Relaxed structures from a DFT study of a free-standing 2.37 nm thick (100) film of Mo (Im-3m); 15 atomic layers

They can include metastable forms, forms that only their symmetry keeps from distorting, and reference structures, such as a clean host or a free molecule. Many lattices were held, and may come from another functional.

A film (15 Mo atoms), relaxed in PBEsol:
15
Lattice="3.1541 0 0 0 3.1541 0 0 0 37.1" pbc="T T F"
Mo 0 0 7.817
Mo 1.577 1.577 9.167
Mo 0 0 10.78
Mo 1.577 1.577 12.31
Mo 0 0 13.883
Mo 1.577 1.577 15.424
Mo 0 0 16.991
Mo 1.577 1.577 18.55
Mo 0 0 20.109
Mo 1.577 1.577 21.676
Mo 0 0 23.217
Mo 1.577 1.577 24.79
Mo 0 0 26.32
Mo 1.577 1.577 27.933
Mo 0 0 29.283

A film (15 Mo atoms), relaxed in r2SCAN:
15
Lattice="3.1541 0 0 0 3.1541 0 0 0 37.1" pbc="T T F"
Mo 0 0 7.681
Mo 1.577 1.577 9.055
Mo 0 0 10.694
Mo 1.577 1.577 12.232
Mo 0 0 13.833
Mo 1.577 1.577 15.389
Mo 0 0 16.973
Mo 1.577 1.577 18.55
Mo 0 0 20.127
Mo 1.577 1.577 21.711
Mo 0 0 23.267
Mo 1.577 1.577 24.868
Mo 0 0 26.406
Mo 1.577 1.577 28.045
Mo 0 0 29.419
